Relaxed structures from a DFT study of C on Si's site at the perfect screw dislocation in Si (Fd-3m)

They can include metastable forms and reference structures, such as a clean host or a free molecule. Learned potentials proposed many of the starting structures, and made any amorphous part.

The defect in the dipole's cell (CSi575), relaxed in r2SCAN:
576
Lattice="20.3435 -18.8596 1.9249 19.8426 18.8596 -1.9245 0 0 15.3992" pbc="T T T"
Si 28.888 9.804 -0.953
Si 13.282 8.968 -0.689
Si 26.655 9.059 -0.727
Si 13.279 6.612 -0.625
Si 15.503 9.773 -0.551
Si 24.412 13.004 -0.572
Si 17.765 5.875 -0.459
Si 24.456 5.866 -0.498
Si 19.974 9.036 -0.49
Si 22.198 9.834 -0.53
Si 15.501 12.131 -0.518
Si 22.19 12.194 -0.481
Si 19.984 6.68 -0.447
Si 17.721 12.932 -0.442
Si 17.796 3.521 -0.318
Si 24.482 3.484 -0.339
Si 17.697 15.287 -0.311
Si 19.91 16.101 -0.289
Si 13.579 -0.452 0.05
Si 15.746 0.364 -0.026
Si 22.385 0.424 -0.02
Si 39.054 0.383 0.012
Si 19.846 18.454 -0.043
Si 5.596 0.44 0.081
Si 26.512 -0.253 0.269
Si 28.725 0.542 0.303
Si 24.65 -3.507 0.393
Si 13.508 -2.812 0.36
Si 5.486 2.785 0.358
Si 34.521 3.472 0.391
Si 32.299 2.652 0.517
Si 11.322 -3.705 0.644
Si 26.839 -2.63 0.576
Si 7.718 3.51 0.608
Si 11.307 -6.025 0.719
Si 7.71 5.886 0.703
Si 29.134 -6.654 0.838
Si 29.986 6.626 0.85
Si 30.006 8.997 0.922
Si 9.055 -6.694 1.046
Si 9.924 6.658 1.049
Si 9.922 9.024 0.969
Si 31.352 -5.895 1.185
Si 27.726 5.928 1.175
Si 12.159 9.764 1.191
Si 25.547 9.842 1.243
Si 31.341 -3.52 1.283
Si 27.684 3.583 1.258
Si 14.41 5.846 1.347
Si 25.546 12.207 1.303
Si 6.763 -2.667 1.38
Si 12.206 2.68 1.351
Si 16.633 6.645 1.44
Si 23.33 6.689 1.408
Si 16.625 9.002 1.391
Si 23.323 9.05 1.376
Si 18.847 9.804 1.434
Si 14.377 12.914 1.394
Si 4.544 -3.491 1.502
Si 33.574 -2.799 1.533
Si 14.428 3.488 1.493
Si 21.107 5.896 1.484
Si 18.837 12.16 1.477
Si 21.057 12.961 1.468
Si 10.291 -0.55 1.605
Si 25.547 2.459 1.58
Si 18.923 2.735 1.64
Si 21.136 3.541 1.616
Si 21.027 15.317 1.607
Si 33.445 -0.455 1.813
C 25.518 0.448 1.811
Si 23.685 -0.248 1.901
Si 2.195 0.414 1.908
Si 12.412 0.355 1.884
Si 19.006 0.385 1.903
Si 35.679 0.358 1.913
Si 16.796 -0.432 1.954
Si 6.677 -0.341 2.028
Si 19.155 -16.124 2.182
Si 21.367 -15.307 2.202
Si 21.328 -3.479 2.202
Si 16.836 -2.785 2.185
Si 23.554 -2.635 2.242
Si 21.347 -12.951 2.333
Si 19.112 -6.675 2.337
Si 21.336 -5.851 2.345
Si 14.622 -3.592 2.29
Si 35.65 2.703 2.266
Si 4.36 3.575 2.285
Si 16.884 -12.214 2.373
Si 23.565 -12.147 2.408
Si 16.884 -9.852 2.423
Si 23.565 -9.789 2.439
Si 19.108 -9.039 2.38
Si 14.629 -5.95 2.42
Si 14.659 -13.023 2.464
Si 25.788 -6.628 2.512
Si 10.157 -2.775 2.512
Si 12.401 -9.108 2.624
Si 25.784 -8.983 2.577
Si 12.412 -6.755 2.63
Si 28.02 -3.488 2.581
Si 31.152 3.488 2.561
Si 28.019 -5.856 2.707
Si 8.814 2.868 2.655
Si 31.151 5.848 2.7
Si 28.768 0.579 2.782
Si 8.713 0.561 2.932
Si 28.89 9.817 2.9
Si 7.935 -5.872 3.036
Si 11.058 5.854 3.043
Si 32.504 -6.744 3.108
Si 28.909 2.872 3.089
Si 26.662 9.056 3.143
Si 7.948 -3.501 3.155
Si 30.227 -2.771 3.227
Si 11.062 3.486 3.183
Si 13.283 6.637 3.231
Si 26.663 6.694 3.155
Si 13.276 9 3.167
Si 24.46 5.865 3.3
Si 15.503 9.781 3.3
Si 22.196 9.826 3.314
Si 15.495 12.138 3.331
Si 24.409 12.994 3.266
Si 34.705 -3.589 3.449
Si 26.594 -0.185 3.436
Si 24.471 3.489 3.433
Si 17.758 5.868 3.388
Si 19.979 6.673 3.397
Si 19.972 9.029 3.356
Si 22.189 12.186 3.365
Si 17.715 12.94 3.409
Si 3.394 -2.721 3.485
Si 15.569 2.698 3.474
Si 17.785 3.512 3.525
Si 17.69 15.296 3.542
Si 36.919 -2.786 3.553
Si 22.243 2.762 3.571
Si 19.903 16.105 3.566
Si 3.24 -0.38 3.822
Si 20.173 -0.399 3.821
Si 36.864 -0.432 3.783
Si 15.619 0.356 3.828
Si 22.391 0.418 3.768
Si 39.074 0.383 3.835
Si 19.826 18.456 3.831
Si 13.391 -0.459 3.931
Si 5.407 0.435 3.9
Si 32.449 0.353 3.858
Si 22.493 -16.095 4.101
Si 18.027 -15.346 4.139
Si 17.965 -3.563 4.121
Si 20.179 -2.745 4.096
Si 30.317 -0.55 4.141
Si 24.637 -3.475 4.223
Si 13.493 -2.804 4.208
Si 5.473 2.795 4.21
Si 18.006 -12.988 4.277
Si 24.687 -12.931 4.335
Si 20.227 -12.178 4.266
Si 20.223 -9.818 4.307
Si 22.444 -9.01 4.347
Si 15.762 -6.723 4.33
Si 22.444 -6.648 4.295
Si 17.981 -5.917 4.253
Si 26.806 -2.562 4.283
Si 34.512 3.484 4.253
Si 13.538 -12.241 4.435
Si 15.76 -9.08 4.363
Si 24.664 -5.839 4.39
Si 32.288 2.679 4.396
Si 26.91 -12.148 4.506
Si 13.54 -9.888 4.501
Si 26.909 -9.793 4.518
Si 11.261 -3.53 4.458
Si 7.658 3.686 4.495
Si 11.266 -5.906 4.554
Si 7.669 6.006 4.569
Si 29.143 -6.68 4.692
Si 30.019 6.651 4.692
Si 29.137 -9.039 4.766
Si 9.927 9.031 4.823
Si 30.02 9.014 4.766
Si 9.051 -6.677 4.901
Si 9.921 6.671 4.896
Si 31.395 -6.019 5.018
Si 27.804 5.88 5.04
Si 31.4 -3.699 5.092
Si 27.808 3.507 5.136
Si 12.157 9.78 5.069
Si 25.533 9.86 5.086
Si 6.773 -2.699 5.2
Si 12.216 2.652 5.229
Si 14.409 5.833 5.194
Si 23.332 6.665 5.237
Si 16.626 9 5.239
Si 23.323 9.034 5.214
Si 25.532 12.216 5.154
Si 4.551 -3.507 5.34
Si 14.436 3.47 5.346
Si 21.102 5.9 5.33
Si 16.633 6.64 5.29
Si 18.85 9.803 5.281
Si 18.841 12.161 5.323
Si 14.379 12.914 5.254
Si 21.064 12.965 5.314
Si 33.587 -2.812 5.378
Si 25.574 2.787 5.395
Si 8.693 0.531 5.455
Si 18.912 2.735 5.484
Si 21.118 3.549 5.468
Si 21.038 15.324 5.452
Si 25.671 0.446 5.571
Si 33.64 -0.452 5.683
Si 6.573 -0.373 5.733
Si 16.815 -0.431 5.745
Si 19.018 0.384 5.704
Si 23.458 -0.363 5.752
Si 2.192 0.413 5.806
Si 35.81 0.36 5.764
Si 12.308 0.325 5.876
Si 19.163 -16.126 6.025
Si 21.375 -15.314 6.048
Si 16.836 -2.781 6.021
Si 14.623 -3.591 6.132
Si 21.296 -3.525 6.058
Si 23.509 -2.707 6.1
Si 35.671 2.701 6.107
Si 4.357 3.575 6.14
Si 21.353 -12.956 6.18
Si 16.88 -12.213 6.226
Si 19.1 -9.049 6.232
Si 19.096 -6.691 6.189
Si 21.316 -5.882 6.197
Si 14.657 -13.018 6.325
Si 23.572 -12.15 6.256
Si 16.878 -9.855 6.275
Si 23.567 -9.792 6.287
Si 14.636 -5.946 6.259
Si 12.409 -9.09 6.445
Si 25.793 -9.007 6.419
Si 12.412 -6.732 6.431
Si 25.788 -6.642 6.352
Si 27.985 -3.45 6.362
Si 8.823 2.756 6.362
Si 31.119 3.483 6.44
Si 28.003 -5.831 6.526
Si 10.166 -2.884 6.505
Si 31.135 5.852 6.558
Si 30.349 -0.573 6.666
Si 28.892 9.814 6.746
Si 10.274 -0.578 6.782
Si 7.919 -5.869 6.893
Si 30.24 -2.878 6.928
Si 11.041 5.852 6.889
Si 32.499 -6.724 7.006
Si 7.918 -3.502 7.033
Si 11.031 3.482 7.007
Si 26.654 6.723 6.963
Si 13.282 8.968 7.011
Si 26.658 9.071 6.969
Si 28.912 2.758 7.084
Si 13.28 6.612 7.075
Si 15.503 9.773 7.15
Si 24.414 13.002 7.125
Si 17.767 5.874 7.238
Si 24.441 5.921 7.174
Si 19.986 6.68 7.249
Si 19.976 9.036 7.207
Si 22.203 9.825 7.158
Si 15.5 12.131 7.182
Si 22.193 12.188 7.213
Si 34.702 -3.591 7.304
Si 3.413 -2.723 7.327
Si 15.584 2.706 7.333
Si 24.45 3.571 7.313
Si 17.72 12.932 7.258
Si 36.913 -2.784 7.414
Si 22.238 2.768 7.408
Si 17.794 3.52 7.379
Si 17.696 15.287 7.389
Si 19.91 16.099 7.412
Si 32.386 0.325 7.564
Si 22.293 0.417 7.634
Si 13.586 -0.45 7.743
Si 3.369 -0.378 7.681
Si 20.091 -0.401 7.682
Si 26.661 -0.369 7.662
Si 36.859 -0.434 7.68
Si 15.756 0.364 7.661
Si 39.053 0.383 7.71
Si 19.843 18.453 7.658
Si 5.595 0.441 7.781
Si 20.16 -2.751 7.946
Si 22.488 -16.092 7.962
Si 18.038 -15.341 7.984
Si 17.949 -3.562 7.97
Si 28.773 0.535 7.989
Si 18.012 -12.986 8.124
Si 20.23 -12.179 8.112
Si 22.439 -6.66 8.145
Si 17.969 -5.919 8.104
Si 24.643 -3.498 8.085
Si 13.511 -2.81 8.057
Si 5.486 2.787 8.058
Si 34.523 3.47 8.091
Si 24.689 -12.927 8.194
Si 20.223 -9.823 8.155
Si 15.753 -9.081 8.215
Si 22.444 -9.017 8.196
Si 15.749 -6.724 8.182
Si 24.66 -5.856 8.236
Si 26.861 -2.684 8.222
Si 32.304 2.649 8.214
Si 13.524 -12.23 8.289
Si 13.525 -9.866 8.349
Si 11.325 -3.701 8.343
Si 7.718 3.512 8.308
Si 26.904 -12.124 8.403
Si 26.907 -9.772 8.394
Si 11.31 -6.021 8.418
Si 7.71 5.888 8.402
Si 29.135 -6.648 8.528
Si 30.015 6.67 8.55
Si 29.139 -9.017 8.612
Si 30.023 9.029 8.623
Si 9.058 -6.687 8.744
Si 9.922 6.666 8.75
Si 9.918 9.036 8.672
Si 31.354 -5.894 8.883
Si 27.764 6.005 8.875
Si 12.158 9.766 8.891
Si 25.548 9.846 8.943
Si 31.343 -3.52 8.976
Si 27.75 3.687 8.952
Si 14.412 5.845 9.047
Si 25.547 12.21 9.003
Si 6.764 -2.668 9.078
Si 12.209 2.68 9.052
Si 16.637 6.643 9.14
Si 23.325 6.704 9.109
Si 16.627 9 9.091
Si 23.32 9.059 9.076
Si 18.849 9.803 9.133
Si 14.375 12.914 9.095
Si 4.545 -3.493 9.201
Si 33.576 -2.802 9.23
Si 25.568 2.793 9.239
Si 14.43 3.486 9.194
Si 21.105 5.903 9.184
Si 18.838 12.159 9.177
Si 21.061 12.954 9.166
Si 10.299 -0.549 9.306
Si 18.917 2.736 9.339
Si 21.127 3.548 9.318
Si 21.029 15.311 9.306
Si 33.464 -0.458 9.512
Si 25.507 0.435 9.534
Si 23.343 -0.379 9.613
Si 2.192 0.414 9.608
Si 12.422 0.355 9.583
Si 18.995 0.386 9.602
Si 35.69 0.358 9.612
Si 16.79 -0.43 9.653
Si 6.679 -0.341 9.726
Si 19.155 -16.124 9.881
Si 21.367 -15.307 9.902
Si 21.281 -3.538 9.905
Si 16.837 -2.783 9.884
Si 23.491 -2.721 9.948
Si 21.346 -12.951 10.032
Si 19.09 -6.699 10.036
Si 21.308 -5.892 10.045
Si 14.625 -3.588 9.989
Si 35.652 2.702 9.966
Si 4.36 3.576 9.985
Si 16.881 -12.221 10.073
Si 23.565 -12.146 10.107
Si 16.875 -9.862 10.123
Si 23.565 -9.787 10.138
Si 19.097 -9.056 10.08
Si 14.635 -5.943 10.119
Si 14.657 -13.026 10.164
Si 25.788 -6.621 10.21
Si 10.16 -2.773 10.212
Si 12.415 -9.091 10.323
Si 25.784 -8.978 10.275
Si 12.419 -6.742 10.33
Si 28.034 -3.482 10.276
Si 31.151 3.48 10.26
Si 28.022 -5.85 10.399
Si 8.814 2.869 10.354
Si 31.151 5.845 10.399
Si 28.786 0.563 10.515
Si 8.716 0.561 10.629
Si 28.894 9.826 10.603
Si 7.937 -5.868 10.736
Si 11.058 5.856 10.742
Si 32.502 -6.743 10.808
Si 28.903 2.867 10.791
Si 26.663 9.069 10.848
Si 7.95 -3.499 10.854
Si 30.241 -2.766 10.924
Si 11.062 3.487 10.882
Si 13.284 6.638 10.93
Si 26.662 6.712 10.862
Si 13.275 9.001 10.866
Si 24.441 5.925 11.033
Si 15.504 9.781 10.999
Si 22.198 9.822 11.023
Si 15.494 12.138 11.031
Si 24.41 12.993 10.968
Si 34.704 -3.589 11.15
Si 17.761 5.867 11.09
Si 19.981 6.675 11.1
Si 19.972 9.03 11.058
Si 22.19 12.183 11.069
Si 17.715 12.939 11.109
Si 3.394 -2.724 11.184
Si 15.571 2.698 11.177
Si 17.787 3.51 11.23
Si 24.455 3.573 11.163
Si 17.689 15.296 11.243
Si 36.918 -2.786 11.254
Si 22.245 2.768 11.262
Si 19.903 16.102 11.265
Si 3.24 -0.381 11.521
Si 36.862 -0.433 11.489
Si 26.758 -0.328 11.457
Si 15.63 0.357 11.538
Si 22.297 0.419 11.525
Si 39.072 0.382 11.539
Si 19.827 18.454 11.532
Si 13.399 -0.457 11.636
Si 20.111 -0.401 11.557
Si 5.407 0.434 11.599
Si 32.484 0.353 11.561
Si 22.493 -16.094 11.801
Si 18.028 -15.347 11.84
Si 17.957 -3.568 11.825
Si 20.168 -2.753 11.802
Si 30.362 -0.546 11.838
Si 24.635 -3.482 11.937
Si 13.498 -2.803 11.91
Si 5.473 2.794 11.909
Si 18.005 -12.989 11.977
Si 24.687 -12.929 12.035
Si 20.226 -12.18 11.967
Si 20.22 -9.822 12.007
Si 22.443 -9.015 12.049
Si 15.758 -6.726 12.032
Si 22.438 -6.656 11.996
Si 17.975 -5.923 11.955
Si 34.515 3.485 11.953
Si 13.538 -12.243 12.136
Si 15.758 -9.084 12.064
Si 24.659 -5.844 12.091
Si 26.851 -2.653 12.056
Si 32.292 2.677 12.094
Si 26.91 -12.145 12.206
Si 13.539 -9.89 12.202
Si 26.909 -9.789 12.217
Si 11.264 -3.526 12.159
Si 7.658 3.686 12.194
Si 11.269 -5.902 12.256
Si 7.669 6.006 12.268
Si 29.133 -6.655 12.403
Si 30.016 6.647 12.391
Si 29.132 -9.021 12.471
Si 9.925 9.035 12.521
Si 30.019 9.01 12.466
Si 9.053 -6.67 12.603
Si 9.921 6.674 12.594
Si 31.393 -6.015 12.72
Si 27.8 5.876 12.739
Si 31.402 -3.697 12.792
Si 27.803 3.501 12.837
Si 12.156 9.781 12.769
Si 25.532 9.862 12.794
Si 6.774 -2.699 12.9
Si 12.216 2.651 12.928
Si 14.409 5.833 12.894
Si 16.626 9 12.939
Si 23.32 9.039 12.937
Si 25.532 12.218 12.858
Si 4.551 -3.508 13.04
Si 14.436 3.47 13.047
Si 21.101 5.903 13.035
Si 16.633 6.64 12.99
Si 23.329 6.672 12.98
Si 18.85 9.803 12.982
Si 18.842 12.161 13.023
Si 14.378 12.915 12.954
Si 21.064 12.965 13.015
Si 33.587 -2.811 13.082
Si 25.57 2.778 13.092
Si 8.693 0.531 13.152
Si 18.917 2.734 13.189
Si 21.124 3.551 13.165
Si 21.038 15.323 13.152
Si 33.638 -0.454 13.401
Si 6.573 -0.374 13.432
Si 25.675 0.449 13.444
Si 16.815 -0.43 13.471
Si 23.462 -0.368 13.456
Si 2.193 0.412 13.506
Si 19.017 0.386 13.452
Si 35.809 0.359 13.475
Si 12.308 0.324 13.577
Si 19.163 -16.126 13.726
Si 21.375 -15.315 13.748
Si 16.836 -2.782 13.728
Si 14.623 -3.592 13.836
Si 21.295 -3.527 13.761
Si 23.509 -2.711 13.812
Si 35.67 2.701 13.809
Si 4.357 3.574 13.84
Si 21.353 -12.957 13.881
Si 16.881 -12.213 13.927
Si 19.099 -9.049 13.933
Si 19.095 -6.692 13.891
Si 21.314 -5.883 13.898
Si 14.658 -13.017 14.026
Si 23.572 -12.151 13.957
Si 16.878 -9.855 13.976
Si 23.566 -9.793 13.989
Si 14.636 -5.948 13.961
Si 12.408 -9.092 14.146
Si 25.792 -9.009 14.12
Si 12.412 -6.734 14.133
Si 25.784 -6.645 14.054
Si 27.984 -3.436 14.124
Si 8.823 2.755 14.061
Si 31.115 3.476 14.138
Si 10.166 -2.885 14.205
Si 27.992 -5.821 14.257
Si 31.129 5.842 14.257
Si 30.305 -0.576 14.362
Si 10.272 -0.578 14.481
Si 7.918 -5.868 14.596
Si 30.248 -2.88 14.634
Si 11.041 5.85 14.585
Si 32.498 -6.723 14.707
Si 7.918 -3.501 14.734
Si 11.031 3.48 14.704
Si 26.649 6.706 14.668
Si 28.906 2.749 14.781
Si 34.701 -3.591 15.006
Si 3.413 -2.723 15.026
Si 15.585 2.706 15.034
Si 36.913 -2.784 15.115
Si 22.248 2.763 15.101
Si 32.352 0.326 15.268
Si 3.37 -0.379 15.38
Si 20.154 -0.395 15.417
Si 36.86 -0.435 15.387
Si 22.488 -16.093 15.662
Si 18.038 -15.34 15.685
Si 17.956 -3.558 15.674
Si 20.171 -2.744 15.652
Si 18.013 -12.985 15.824
Si 20.231 -12.178 15.813
Si 22.44 -6.658 15.846
Si 17.973 -5.914 15.806
Si 24.689 -12.929 15.894
Si 20.224 -9.821 15.855
Si 15.752 -9.081 15.916
Si 22.444 -9.015 15.898
Si 15.752 -6.723 15.884
Si 24.66 -5.863 15.939
Si 13.52 -12.233 15.99
Si 26.904 -12.127 16.103
Si 13.523 -9.869 16.05
Si 26.907 -9.775 16.094
Si 29.139 -9.022 16.315
